Relaxed crystal structures

CuGe (P213), relaxed in r2SCAN:
{"group": "P2_13", "cell": {"a": 4.908}, "sites": [["Cu", "4a", 0.0976, 0.0976, 0.0976], ["Ge", "4a", 0.4017, 0.4017, 0.4017]]}

BeGe (P213), relaxed in r2SCAN:
{"group": "P2_13", "cell": {"a": 4.762}, "sites": [["Be", "4a", 0.0948, 0.0948, 0.0948], ["Ge", "4a", 0.411, 0.411, 0.411]]}

GeTe (P213), relaxed in r2SCAN:
{"group": "P2_13", "cell": {"a": 6.105}, "sites": [["Te", "4a", -0.007, -0.007, -0.007], ["Ge", "4a", 0.4647, 0.4647, 0.4647]]}
